Relaxed structures: ZnS0.4375Te0.5625/GaAs on GaAs(110)

Each layer is strained to the substrate's lattice, and an alloy is one quasirandom cell.

A superlattice of the two layers (As32Ga32S14Te18Zn32), relaxed in r2SCAN:
128
Lattice="7.9917 0 0 0 11.302 0 0 0 32.5903" pbc="T T T"
Zn 4.006 11.054 0.864
S 1.961 4.217 1.027
Zn 0.149 5.743 1.043
S 1.979 9.789 1.036
S 6.024 9.777 1.01
Zn 0.014 11.183 1.015
Te 6.004 4.237 1.097
Zn 3.815 5.701 1.082
Zn 1.858 2.754 2.862
Zn 5.975 8.307 2.872
S 0.083 1.221 2.98
Te 3.955 1.244 2.974
S 0.042 7.115 2.965
S 3.927 7.111 2.975
Zn 1.983 8.47 3.034
Zn 6.18 2.543 3.06
Zn 3.974 5.814 4.904
Zn 0.011 5.85 4.914
Zn 0.153 11.249 4.941
Te 1.974 4.195 5.041
Te 6.01 4.218 5.034
S 1.946 9.759 5.046
Te 6.005 9.771 5.047
Zn 3.799 11.131 5.099
Te 0.042 1.247 7.229
Zn 5.993 2.811 7.201
Te 0.044 7.044 7.232
Te 3.953 7.058 7.228
Zn 1.974 8.715 7.194
Te 3.936 1.261 7.255
Zn 1.974 2.963 7.378
Zn 6.016 8.584 7.381
S 1.964 4.217 9.35
S 1.968 9.764 9.336
Zn 3.984 10.965 9.317
Te 6.001 4.197 9.381
Zn 3.822 5.631 9.437
Zn 0.145 5.662 9.435
S 6.022 9.785 9.358
Zn 0.018 11.088 9.414
Zn 1.858 2.743 11.16
Zn 5.979 8.298 11.17
S 0.08 1.221 11.282
Te 3.952 1.245 11.341
S 0.04 7.111 11.273
S 3.934 7.105 11.26
Zn 1.987 8.456 11.317
Zn 6.178 2.547 11.378
Zn 0 5.846 13.226
Zn 3.99 5.779 13.176
Zn 0.152 11.228 13.238
Te 1.968 4.202 13.315
S 1.947 9.735 13.346
Te 6.016 9.743 13.348
Te 6.019 4.205 13.368
Zn 3.812 11.089 13.456
Te 0.022 1.319 15.488
Te 3.973 7.05 15.496
Zn 1.99 8.733 15.519
Te 3.982 1.337 15.559
Te 0.025 7.052 15.553
Zn 1.987 2.988 15.653
Zn 6.014 2.959 15.656
Zn 6.001 8.625 15.711
As 2.006 9.916 17.635
As 2.002 4.258 17.683
As 5.995 4.263 17.666
As 5.992 9.936 17.707
Ga 0.01 5.622 17.788
Ga 3.992 5.634 17.76
Ga 0.013 11.28 17.786
Ga 3.989 11.291 17.823
Ga 2.002 8.522 19.641
As 0.003 1.486 19.694
As 4 1.49 19.721
Ga 2.002 2.887 19.693
Ga 5.997 2.894 19.68
As 0.001 7.125 19.698
As 4.003 7.123 19.686
Ga 5.998 8.535 19.689
Ga 0.005 0.049 21.679
Ga 3.998 0.046 21.69
As 2.001 4.295 21.693
As 5.999 4.295 21.681
Ga 0.005 5.705 21.691
Ga 3.999 5.704 21.685
As 2.002 9.936 21.653
As 5.998 9.941 21.692
As 0.006 1.462 23.676
As 3.998 1.463 23.676
Ga 2.001 2.878 23.687
Ga 5.998 2.872 23.666
As 0.006 7.125 23.679
As 3.999 7.124 23.677
Ga 2.002 8.537 23.663
Ga 5.999 8.532 23.689
As 5.999 4.3 25.649
Ga 3.998 0.048 25.663
Ga 0.005 0.051 25.676
As 2.001 4.297 25.683
Ga 0.004 5.709 25.668
Ga 3.999 5.707 25.672
As 2.001 9.938 25.672
As 5.999 9.941 25.689
As 4.003 1.481 27.634
Ga 5.998 2.896 27.639
As 0 1.476 27.664
Ga 2.001 2.883 27.681
As 0 7.108 27.671
As 4.003 7.11 27.677
Ga 2 8.514 27.669
Ga 5.998 8.529 27.69
Ga 3.991 0.079 29.62
As 5.993 4.293 29.645
As 2.004 9.964 29.645
Ga 0.01 0.067 29.661
As 2.005 4.294 29.694
Ga 0.006 5.708 29.678
Ga 3.997 5.724 29.695
As 5.992 9.96 29.682
Ga 5.994 2.746 31.527
Ga 1.995 8.516 31.606
Ga 6.002 8.473 31.629
As 0.016 1.393 31.704
As 3.981 1.385 31.659
Ga 1.997 2.825 31.65
As 0.025 7.115 31.666
As 3.975 7.111 31.709
